Relaxed surfaces of NiS2O7 (P21/c)

Miller indices refer to the conventional cell with roughly a = 7.3 Å, b = 9.8 Å, c = 8.2 Å, beta = 107.0°. A slab's termination, or an adsorbate's site, needn't be the most stable one. Unless it was free, the lattice is the bulk crystal's, which may come from another functional.

A (110) slab with H2O added as an adsorbate (2 H, 8 Ni, 57 O and 16 S atoms), relaxed in r2SCAN+U with the first 24 atoms held:
83
Lattice="8.155 0 0 2.1772 12.2432 0 0 0 26.0698" pbc="T T F"
O 5.967 6.884 5.816
O 6.099 11.881 5.993
S 5.777 6.741 7.208
O 8.188 11.919 7.222
S 6.76 12.198 7.202
O 4.51 5.645 7.293
O 9.403 7.453 7.631
O 4.24 1.24 7.795
O 9.709 9.825 7.778
O 5.261 7.924 7.903
O 7.958 1.505 8.005
O 6.833 6.073 7.964
Ni 9.933 11.766 8.197
O 2.47 5.012 8.342
O 6.227 11.051 8.342
Ni 8.75 5.667 8.356
S 1.542 8.577 8.507
O 3.817 11.515 8.488
O 8.092 3.785 8.726
S 3.886 5.091 8.66
S 0.466 2.448 8.895
O 1.895 2.359 8.91
O 4.476 3.784 8.863
O 2.645 8.388 9.412
S 4.991 11.272 9.32
O 8.376 8.748 9.443
Ni 3.803 2.01 9.616
O 4.224 6.019 9.722
Ni 4.642 8.01 9.813
O 4.958 10.028 10.063
O 9.358 12.008 10.096
O 3.153 0.149 10.195
O 8.667 6.402 10.204
O 5.756 1.743 10.311
O 8.203 2 10.416
O 6.549 7.573 10.493
S 7.978 7.631 10.584
S 6.924 1.036 10.768
O 3.285 2.995 11.409
O 3.998 7.892 11.745
O 8.502 8.188 11.806
O 7.063 0.898 12.197
S 3.421 2.811 12.837
S 4.504 8.455 12.97
O 2.104 1.87 13.142
O 5.932 8.545 13.073
O 4.56 2.023 13.243
O 7.099 3.685 13.255
O 3.79 9.673 13.346
O 7.458 6.063 13.39
O 3.213 4.035 13.598
Ni 7.842 8.064 13.727
Ni 6.504 1.827 13.935
O 8.299 10.049 13.859
S 7.453 4.809 14.116
O 4.117 7.334 14.111
O 1.68 7.627 14.156
S 1.694 1.372 14.637
O 8.419 1.492 14.643
O 2.197 0.015 14.734
O 5.834 0.041 14.715
O 8.627 4.573 14.935
S 8.608 10.983 14.924
O 6.202 5.015 15.109
S 2.797 7.483 15.052
Ni 3.727 10.408 15.188
O 10.016 11.074 15.27
O 2.381 2.248 15.571
Ni 2.527 4.258 15.58
O 7.218 8.142 15.646
O 5.646 9.999 15.606
O 6.065 2.606 15.728
O 2.825 6.255 15.808
O 3.066 8.631 15.909
S 5.82 3.915 16.316
S 6.703 9.322 16.349
O 7.967 10.416 16.285
O 4.412 4.203 16.512
O 6.675 4.242 17.412
O 1.622 4.275 17.413
H 8.805 4.282 17.366
O 6.513 9.156 17.741
H 1.874 5.021 17.967

A (110) slab with H2O added as an adsorbate (2 H, 8 Ni, 57 O and 16 S atoms), relaxed in r2SCAN+U with the first 24 atoms held:
83
Lattice="8.155 0 0 2.1772 12.2432 0 0 0 26.0698" pbc="T T F"
O 5.967 6.884 5.816
O 6.099 11.881 5.993
S 5.777 6.741 7.208
O 8.188 11.919 7.222
S 6.76 12.198 7.202
O 4.51 5.645 7.293
O 9.403 7.453 7.631
O 4.24 1.24 7.795
O 9.709 9.825 7.778
O 5.261 7.924 7.903
O 7.958 1.505 8.005
O 6.833 6.073 7.964
Ni 9.933 11.766 8.197
O 2.47 5.012 8.342
O 6.227 11.051 8.342
Ni 8.75 5.667 8.356
S 1.542 8.577 8.507
O 3.817 11.515 8.488
O 8.092 3.785 8.726
S 3.886 5.091 8.66
S 0.466 2.448 8.895
O 1.895 2.359 8.91
O 4.476 3.784 8.863
O 2.645 8.388 9.412
S 4.991 11.271 9.32
O 8.378 8.747 9.449
Ni 3.808 2 9.597
O 4.222 6.019 9.724
Ni 4.639 8.012 9.824
O 4.958 10.027 10.063
O 9.368 12.012 10.108
O 3.154 0.148 10.194
O 8.664 6.398 10.205
O 5.76 1.744 10.3
O 8.205 2.006 10.417
O 6.546 7.571 10.492
S 7.976 7.628 10.588
S 6.926 1.044 10.771
O 3.293 2.964 11.349
O 3.986 7.955 11.77
O 8.494 8.175 11.817
O 7.057 0.926 12.202
S 3.408 2.831 12.78
S 4.52 8.483 13.001
O 2.103 1.908 13.115
O 5.953 8.496 13.085
O 4.556 2.1 13.255
O 7.151 3.71 13.369
O 3.85 9.701 13.428
O 3.172 4.106 13.456
O 7.533 6.068 13.52
Ni 7.866 8.072 13.763
O 8.294 10.064 13.852
Ni 6.515 1.855 13.958
O 4.117 7.33 14.127
O 1.698 7.684 14.155
S 7.504 4.818 14.251
S 1.711 1.407 14.63
O 0.28 1.499 14.637
O 2.251 0.075 14.731
O 5.846 0.063 14.689
S 8.636 11.012 14.892
O 8.68 4.563 15.074
S 2.804 7.49 15.059
O 6.272 5.034 15.241
O 10.039 11.095 15.225
Ni 3.795 10.452 15.344
Ni 2.576 4.309 15.361
O 5.759 10.005 15.43
O 2.376 2.334 15.54
O 7.303 8.162 15.732
O 6.093 2.601 15.774
O 2.785 6.236 15.782
O 3.085 8.601 15.954
S 6.743 9.387 16.303
O 8.004 10.458 16.285
S 5.745 3.883 16.371
O 4.316 4.154 16.361
O 3.894 10.945 17.337
O 6.407 4.193 17.583
O 6.395 9.327 17.685
H 4.642 10.473 17.74
H 3.109 10.677 17.827

A (110) slab with NH3 added as an adsorbate (3 H, 1 N, 8 Ni, 56 O and 16 S atoms, net moment 2 μB), relaxed in r2SCAN+U with the first 24 atoms held:
84
Lattice="8.155 0 0 2.1772 12.2432 0 0 0 26.0698" pbc="T T F"
O 5.967 6.884 5.816
O 6.099 11.881 5.993
S 5.777 6.741 7.208
O 8.188 11.919 7.222
S 6.76 12.198 7.202
O 4.51 5.645 7.293
O 9.403 7.453 7.631
O 4.24 1.24 7.795
O 9.709 9.825 7.778
O 5.261 7.924 7.903
O 7.958 1.505 8.005
O 6.833 6.073 7.964
Ni 9.933 11.766 8.197
O 2.47 5.012 8.342
O 6.227 11.051 8.342
Ni 8.75 5.667 8.356
S 1.542 8.577 8.507
O 3.817 11.515 8.488
O 8.092 3.785 8.726
S 3.886 5.091 8.66
S 0.466 2.448 8.895
O 1.895 2.359 8.91
O 4.476 3.784 8.863
O 2.645 8.388 9.412
S 4.992 11.274 9.319
O 8.381 8.745 9.457
Ni 3.807 2.006 9.611
O 4.224 6.019 9.721
Ni 4.646 8.015 9.8
O 4.96 10.031 10.063
O 9.368 12.015 10.109
O 3.153 0.152 10.194
O 8.664 6.392 10.203
O 5.756 1.741 10.32
O 8.204 2.008 10.418
O 6.546 7.567 10.488
S 7.974 7.619 10.588
S 6.928 1.043 10.781
O 3.277 2.957 11.424
O 3.998 7.944 11.703
O 8.486 8.154 11.826
O 7.072 0.92 12.211
S 3.411 2.718 12.84
S 4.485 8.467 12.951
O 2.042 1.848 13.144
O 5.907 8.638 13.067
O 4.498 1.856 13.229
O 6.797 3.703 13.293
O 7.111 6.083 13.423
O 3.705 9.626 13.386
O 3.273 3.949 13.623
Ni 7.793 7.976 13.736
Ni 6.441 1.809 13.981
O 4.15 7.265 14.01
O 8.442 9.911 13.953
S 7.271 4.814 14.128
O 1.668 7.339 14.127
S 1.654 1.359 14.644
O 8.39 1.562 14.714
O 8.564 4.604 14.714
O 8.041 12.178 14.693
O 4.279 12.233 14.758
S 2.834 7.27 14.968
S 8.633 10.897 14.997
Ni 3.673 10.298 15.242
O 6.203 4.957 15.325
O 2.439 2.216 15.547
Ni 2.657 4.105 15.465
O 10.012 11.024 15.456
O 5.59 9.96 15.64
O 5.831 2.531 15.735
O 3.025 6.009 15.665
O 7.162 8.099 15.654
O 3.029 8.408 15.86
O 7.904 10.369 16.329
S 6.649 9.267 16.371
S 6.051 3.76 16.51
H 0.983 4.07 17.223
N 2.004 4.181 17.222
O 4.87 4.203 17.186
O 7.276 3.775 17.257
H 2.258 5.069 17.644
H 2.434 3.44 17.766
O 6.45 9.087 17.76

A (110) slab with NH3 added as an adsorbate (3 H, 1 N, 8 Ni, 56 O and 16 S atoms, net moment 2 μB), relaxed in r2SCAN+U with the first 24 atoms held:
84
Lattice="8.155 0 0 2.1772 12.2432 0 0 0 26.0698" pbc="T T F"
O 5.967 6.884 5.816
O 6.099 11.881 5.993
S 5.777 6.741 7.208
O 8.188 11.919 7.222
S 6.76 12.198 7.202
O 4.51 5.645 7.293
O 9.403 7.453 7.631
O 4.24 1.24 7.795
O 9.709 9.825 7.778
O 5.261 7.924 7.903
O 7.958 1.505 8.005
O 6.833 6.073 7.964
Ni 9.933 11.766 8.197
O 2.47 5.012 8.342
O 6.227 11.051 8.342
Ni 8.75 5.667 8.356
S 1.542 8.577 8.507
O 3.817 11.515 8.488
O 8.092 3.785 8.726
S 3.886 5.091 8.66
S 0.466 2.448 8.895
O 1.895 2.359 8.91
O 4.476 3.784 8.863
O 2.645 8.388 9.412
S 4.991 11.273 9.321
O 8.374 8.744 9.447
Ni 3.814 2.005 9.593
O 4.22 6.021 9.725
Ni 4.63 8.017 9.846
O 4.957 10.03 10.066
O 9.376 11.993 10.092
O 3.153 0.151 10.193
O 8.645 6.392 10.201
O 5.768 1.727 10.27
O 8.205 1.994 10.414
O 6.535 7.58 10.497
S 7.966 7.626 10.584
S 6.927 1.025 10.751
O 3.411 3.06 11.317
O 8.492 8.168 11.811
O 3.965 8.002 11.855
O 7.047 0.891 12.179
S 3.482 2.876 12.746
O 2.068 2.127 13.036
S 4.524 8.447 13.108
O 4.532 2.005 13.221
O 5.958 8.457 13.154
O 7.082 3.665 13.33
O 3.374 4.145 13.467
O 7.463 6.019 13.499
O 3.873 9.681 13.573
Ni 7.899 7.996 13.753
Ni 6.518 1.797 13.924
O 8.508 9.954 13.865
O 1.691 7.416 14.076
S 7.482 4.758 14.212
O 4.136 7.32 14.23
O 2.351 0.134 14.44
S 1.744 1.424 14.487
O 0.309 1.469 14.532
O 8.146 12.201 14.665
S 8.8 10.932 14.89
O 8.695 4.495 14.969
S 2.723 7.361 15.086
Ni 2.632 4.229 15.335
O 6.291 4.956 15.265
O 2.038 11.06 15.263
O 5.875 10.081 15.419
Ni 3.952 10.343 15.358
O 2.371 2.291 15.496
O 7.309 8.13 15.705
O 6.12 2.511 15.752
O 2.808 6.099 15.796
O 2.806 8.471 15.991
S 6.827 9.379 16.29
O 8.137 10.372 16.285
S 5.784 3.787 16.372
O 4.354 4.05 16.398
N 3.971 10.944 17.144
H 4.263 11.916 17.197
H 3.039 10.862 17.538
O 6.468 4.069 17.581
O 6.465 9.308 17.666
H 4.626 10.384 17.692

A (110) slab with NH3 added as an adsorbate (3 H, 1 N, 8 Ni, 56 O and 16 S atoms), relaxed in r2SCAN+U with the first 24 atoms held:
84
Lattice="8.155 0 0 2.1772 12.2432 0 0 0 26.0698" pbc="T T F"
O 5.967 6.884 5.816
O 6.099 11.881 5.993
S 5.777 6.741 7.208
O 8.188 11.919 7.222
S 6.76 12.198 7.202
O 4.51 5.645 7.293
O 9.403 7.453 7.631
O 4.24 1.24 7.795
O 9.709 9.825 7.778
O 5.261 7.924 7.903
O 7.958 1.505 8.005
O 6.833 6.073 7.964
Ni 9.933 11.766 8.197
O 2.47 5.012 8.342
O 6.227 11.051 8.342
Ni 8.75 5.667 8.356
S 1.542 8.577 8.507
O 3.817 11.515 8.488
O 8.092 3.785 8.726
S 3.886 5.091 8.66
S 0.466 2.448 8.895
O 1.895 2.359 8.91
O 4.476 3.784 8.863
O 2.645 8.388 9.412
S 4.991 11.273 9.32
O 8.376 8.748 9.445
Ni 3.803 2.011 9.616
O 4.224 6.019 9.722
Ni 4.643 8.01 9.811
O 4.958 10.029 10.064
O 9.358 12.009 10.097
O 3.153 0.15 10.195
O 8.667 6.401 10.204
O 5.757 1.745 10.304
O 8.203 2 10.416
O 6.549 7.571 10.493
S 7.978 7.63 10.585
S 6.922 1.038 10.767
O 3.292 3.002 11.409
O 4.003 7.889 11.739
O 8.5 8.184 11.809
O 7.057 0.902 12.195
S 3.421 2.821 12.838
S 4.5 8.459 12.964
O 2.102 1.871 13.133
O 5.928 8.563 13.071
O 4.557 2.03 13.251
O 7.085 3.694 13.268
O 3.776 9.671 13.335
O 7.42 6.073 13.411
O 3.203 4.037 13.604
Ni 7.835 8.064 13.73
Ni 6.501 1.831 13.937
O 8.301 10.047 13.864
S 7.44 4.816 14.132
O 4.118 7.338 14.102
O 1.675 7.618 14.16
S 1.693 1.357 14.616
O 0.263 1.483 14.632
O 5.83 0.041 14.715
O 4.367 12.241 14.694
O 8.621 4.59 14.938
S 8.604 10.985 14.927
S 2.799 7.479 15.05
O 6.191 5.005 15.139
Ni 3.719 10.403 15.176
O 10.01 11.076 15.282
O 2.383 2.216 15.566
Ni 2.517 4.247 15.615
O 7.207 8.148 15.649
O 5.636 10.006 15.614
O 6.105 2.594 15.748
O 2.843 6.253 15.805
O 3.065 8.632 15.903
S 5.824 3.897 16.335
O 7.956 10.422 16.289
S 6.695 9.327 16.352
O 4.409 4.152 16.52
O 6.651 4.229 17.45
N 1.701 4.273 17.48
H 8.836 4.26 17.455
O 6.507 9.161 17.745
H 2.008 3.476 18.027
H 1.987 5.109 17.979

A (110) slab with NH3 added as an adsorbate (3 H, 1 N, 8 Ni, 56 O and 16 S atoms), relaxed in r2SCAN+U with the first 24 atoms held:
84
Lattice="8.155 0 0 2.1772 12.2432 0 0 0 26.0698" pbc="T T F"
O 5.967 6.884 5.816
O 6.099 11.881 5.993
S 5.777 6.741 7.208
O 8.188 11.919 7.222
S 6.76 12.198 7.202
O 4.51 5.645 7.293
O 9.403 7.453 7.631
O 4.24 1.24 7.795
O 9.709 9.825 7.778
O 5.261 7.924 7.903
O 7.958 1.505 8.005
O 6.833 6.073 7.964
Ni 9.933 11.766 8.197
O 2.47 5.012 8.342
O 6.227 11.051 8.342
Ni 8.75 5.667 8.356
S 1.542 8.577 8.507
O 3.817 11.515 8.488
O 8.092 3.785 8.726
S 3.886 5.091 8.66
S 0.466 2.448 8.895
O 1.895 2.359 8.91
O 4.476 3.784 8.863
O 2.645 8.388 9.412
S 4.991 11.271 9.32
O 8.376 8.746 9.447
Ni 3.809 1.999 9.594
O 4.221 6.018 9.725
Ni 4.638 8.013 9.83
O 4.959 10.028 10.064
O 9.367 12.012 10.106
O 3.154 0.149 10.193
O 8.662 6.396 10.203
O 5.76 1.744 10.303
O 8.205 2.005 10.417
O 6.546 7.571 10.494
S 7.976 7.627 10.587
S 6.926 1.043 10.77
O 3.292 2.965 11.345
O 3.989 7.975 11.785
O 8.499 8.173 11.812
O 7.059 0.922 12.201
S 3.413 2.836 12.775
S 4.53 8.491 13.02
O 2.108 1.908 13.116
O 5.963 8.491 13.096
O 4.561 2.107 13.25
O 7.155 3.699 13.366
O 3.172 4.11 13.451
O 7.539 6.058 13.514
O 3.876 9.71 13.463
Ni 7.874 8.067 13.757
O 8.252 10.066 13.822
Ni 6.517 1.845 13.956
O 4.123 7.334 14.143
O 1.707 7.682 14.144
S 7.509 4.81 14.246
S 1.719 1.41 14.625
O 0.288 1.497 14.636
O 2.266 0.082 14.744
O 5.83 0.061 14.676
S 8.629 11.008 14.856
O 8.681 4.553 15.073
S 2.801 7.491 15.061
O 10.041 11.097 15.132
O 6.273 5.026 15.236
Ni 2.577 4.315 15.355
Ni 3.797 10.453 15.401
O 2.376 2.34 15.542
O 5.769 9.962 15.509
O 7.351 8.141 15.721
O 6.097 2.595 15.774
O 2.779 6.232 15.78
O 3.065 8.594 15.968
S 6.798 9.352 16.332
O 8.047 10.447 16.264
S 5.749 3.88 16.365
O 4.319 4.148 16.358
N 3.773 10.972 17.381
O 6.411 4.19 17.578
H 3.996 11.946 17.553
O 6.535 9.267 17.728
H 2.866 10.787 17.793
H 4.462 10.412 17.878

A (110) slab (8 Ni, 56 O and 16 S atoms), relaxed in r2SCAN+U with the first 24 atoms held:
80
Lattice="8.155 0 0 2.1772 12.2432 0 0 0 26.0698" pbc="T T F"
O 5.967 6.884 5.816
O 6.099 11.881 5.993
S 5.777 6.741 7.208
O 8.188 11.919 7.222
S 6.76 12.198 7.202
O 4.51 5.645 7.293
O 9.403 7.453 7.631
O 4.24 1.24 7.795
O 9.709 9.825 7.778
O 5.261 7.924 7.903
O 7.958 1.505 8.005
O 6.833 6.073 7.964
Ni 9.933 11.766 8.197
O 2.47 5.012 8.342
O 6.227 11.051 8.342
Ni 8.75 5.667 8.356
S 1.542 8.577 8.507
O 3.817 11.515 8.488
O 8.092 3.785 8.726
S 3.886 5.091 8.66
S 0.466 2.448 8.895
O 1.895 2.359 8.91
O 4.476 3.784 8.863
O 2.645 8.388 9.412
S 4.991 11.27 9.32
O 8.377 8.748 9.445
Ni 3.806 1.998 9.601
O 4.223 6.018 9.724
Ni 4.642 8.01 9.818
O 4.958 10.025 10.062
O 9.366 12.017 10.11
O 3.154 0.146 10.195
O 8.667 6.401 10.206
O 5.758 1.747 10.305
O 8.205 2.009 10.417
O 6.55 7.572 10.497
S 7.979 7.631 10.589
S 6.925 1.048 10.775
O 3.263 2.941 11.363
O 3.997 7.927 11.759
O 8.503 8.186 11.812
O 7.059 0.934 12.206
S 3.398 2.824 12.794
S 4.519 8.481 12.983
O 5.948 8.542 13.077
O 2.111 1.872 13.152
O 4.561 2.113 13.259
O 7.16 3.729 13.365
O 3.83 9.711 13.366
O 3.145 4.098 13.462
O 7.54 6.092 13.501
Ni 7.859 8.107 13.752
O 8.281 10.099 13.849
Ni 6.513 1.875 13.966
O 4.122 7.364 14.127
S 7.502 4.847 14.242
O 1.701 7.731 14.156
O 5.85 0.089 14.711
S 1.698 1.427 14.673
O 8.424 1.519 14.661
O 2.228 0.089 14.837
S 8.617 11.026 14.913
O 8.675 4.598 15.073
S 2.801 7.537 15.064
O 6.265 5.068 15.218
Ni 3.751 10.446 15.215
O 10.032 11.103 15.234
Ni 2.562 4.349 15.371
O 2.363 2.367 15.565
O 5.669 10.047 15.605
O 7.239 8.195 15.668
O 6.071 2.636 15.764
O 2.781 6.289 15.793
O 3.098 8.661 15.94
O 4.308 4.203 16.347
O 7.992 10.47 16.28
S 5.735 3.921 16.359
S 6.723 9.378 16.363
O 6.405 4.236 17.564
O 6.53 9.233 17.754
